Relaxed structures: GaS on MoTeSe

In the stack, the two sheets are strained by up to about 3% to share a cell.

The stack (Ga24Mo13S24Se13Te13), relaxed in r2SCAN+rVV10:
87
Lattice="12.3632 0 0 -6.1816 10.7068 0 0 0 25.5677" pbc="T T F"
Te 7.133 0.275 7.002
Te 3.804 1.098 7.003
Te 0.476 1.921 7.002
Te 9.51 2.745 7.002
Te 6.182 3.569 7.003
Te 2.854 4.392 7.001
Te -0.475 5.216 7.001
Te 8.559 6.04 7.002
Te 5.231 6.864 7.002
Te 1.903 7.687 7.001
Te -1.427 8.511 7.002
Te -4.755 9.334 7.003
Te 4.28 10.158 7.003
Mo 1.428 5.766 8.848
Mo 0.001 -0.001 8.854
Mo 9.034 0.823 8.853
Mo 5.706 1.648 8.853
Mo 2.379 2.471 8.852
Mo -0.95 3.292 8.851
Mo 8.084 4.116 8.853
Mo 4.758 4.943 8.852
Mo -1.903 6.587 8.85
Mo 7.133 7.412 8.854
Mo 3.804 8.237 8.852
Mo 0.473 9.061 8.851
Mo -2.854 9.883 8.853
Se -0.473 5.213 10.448
Se 7.129 0.276 10.459
Se 3.805 1.099 10.46
Se 0.481 1.922 10.457
Se 9.512 2.742 10.459
Se 6.183 3.569 10.462
Se 2.858 4.396 10.452
Se 8.559 6.034 10.458
Se 5.23 6.866 10.459
Se 1.898 7.69 10.45
Se -1.429 8.507 10.454
Se -4.755 9.333 10.461
Se 4.278 10.16 10.46
S 2.368 0.171 13.968
S 8.552 0.17 13.969
S -0.724 1.956 13.97
S 5.462 1.955 13.966
S 2.368 3.735 13.975
S 8.55 3.741 13.968
S -0.724 5.527 13.981
S 5.459 5.52 13.97
S -3.81 7.312 13.97
S 2.374 7.305 13.978
S -0.716 9.095 13.973
S 5.463 9.091 13.967
Ga 0.307 0.169 15.049
Ga 6.492 7.307 15.05
Ga 6.489 0.171 15.051
Ga 3.403 1.952 15.051
Ga 9.583 1.954 15.051
Ga 0.311 3.739 15.052
Ga 6.493 3.74 15.05
Ga -2.787 5.524 15.051
Ga 3.399 5.522 15.052
Ga 0.311 7.308 15.053
Ga -2.78 9.094 15.05
Ga 3.404 9.095 15.051
Ga 0.307 0.17 17.486
Ga 6.49 0.17 17.486
Ga 3.403 1.954 17.489
Ga 9.583 1.954 17.489
Ga 0.311 3.74 17.489
Ga 6.493 3.74 17.488
Ga -2.784 5.523 17.486
Ga 3.399 5.523 17.486
Ga 0.312 7.308 17.489
Ga 6.493 7.307 17.489
Ga -2.779 9.094 17.488
Ga 3.403 9.094 17.489
S 2.368 0.17 18.567
S 8.55 0.17 18.567
S -0.72 1.954 18.569
S 5.462 1.954 18.57
S 2.37 3.738 18.569
S 8.552 3.739 18.569
S -0.723 5.524 18.567
S 5.459 5.524 18.567
S -3.811 7.308 18.569
S 2.371 7.308 18.569
S -0.72 9.093 18.569
S 5.462 9.092 18.569
